Relaxed point defects in Zn4O3S (I-42m)

Each is one defect in a periodic cell, named by the atoms that it adds and removes. Nearby atoms may have rearranged, and its site needn't be the most stable one. Unless it was free, the lattice is the bulk crystal's, which may come from another functional.

One O vacancy (O29S10Zn40), relaxed in r2SCAN:
79
Lattice="-4.7825 0 9.3785 -9.5651 4.7825 0 -26.304 2.3913 -4.6892" pbc="T T T"
Zn -25.357 3.329 -3.492
Zn -32.172 6.101 -3.418
O -23.948 2.387 -2.365
O -19.13 2.373 -2.355
O -26.297 4.742 -2.37
O -31.092 4.778 -2.369
O -21.527 4.78 -2.339
Zn -10.644 1.077 -1.28
Zn -27.619 3.702 -1.278
Zn -22.868 3.698 -1.299
Zn -18.069 3.708 -1.288
Zn -29.769 5.839 -1.287
Zn -24.983 5.823 -1.306
Zn -34.557 5.853 -1.263
S -26.31 2.391 0.037
S -21.537 2.376 -0.003
S -16.742 2.371 -0.016
S -11.911 2.446 0.025
S -7.232 2.44 -0.033
O -28.702 4.77 -0.004
O -23.9 4.789 -0.001
O -19.139 4.778 -0.006
O -14.363 4.792 -0.006
Zn -10.506 3.837 1.189
Zn -13.258 1.082 1.269
Zn -8.509 1.08 1.269
Zn -3.704 1.066 1.269
Zn -29.774 3.696 1.274
Zn -24.965 3.72 1.294
Zn -20.203 3.704 1.277
Zn -15.425 3.709 1.271
Zn -32.402 5.823 1.309
Zn -27.632 5.838 1.281
O -19.138 2.375 2.349
O -14.346 2.391 2.332
O -9.57 2.428 2.32
O -21.511 4.791 2.343
O -16.753 4.785 2.326
O -11.92 4.778 2.311
O -28.733 2.384 2.376
O -23.897 2.392 2.358
O -31.089 4.741 2.371
O -26.309 4.778 2.358
Zn -15.667 1.327 3.406
Zn -6.115 1.324 3.396
Zn -10.879 1.352 3.395
Zn -27.377 3.449 3.415
Zn -22.576 3.472 3.417
Zn -17.817 3.461 3.403
Zn -12.995 3.459 3.374
Zn -34.776 6.091 3.415
Zn -30.017 6.084 3.419
Zn -32.035 3.328 3.491
O -26.292 2.375 4.688
O -21.514 2.389 4.694
O -16.757 2.38 4.688
O -11.955 2.401 4.691
O -7.172 2.388 4.694
S -33.424 4.729 4.657
S -28.739 4.722 4.723
S -23.907 4.796 4.704
S -19.124 4.801 4.691
S -14.346 4.77 4.654
Zn -17.826 1.304 5.965
Zn -8.223 1.321 5.999
Zn -13.03 1.358 5.991
Zn -25.236 3.457 5.972
Zn -20.453 3.472 5.972
Zn -15.675 3.46 5.958
Zn -10.911 3.459 6.006
Zn -32.151 6.089 5.964
O -19.128 2.392 7.035
O -9.563 2.39 7.049
O -21.53 4.789 7.037
O -14.353 2.426 7.058
O -16.709 4.782 7.055
Zn -10.656 1.085 8.104
Zn -18.062 3.716 8.1
Zn -13.412 3.837 8.184
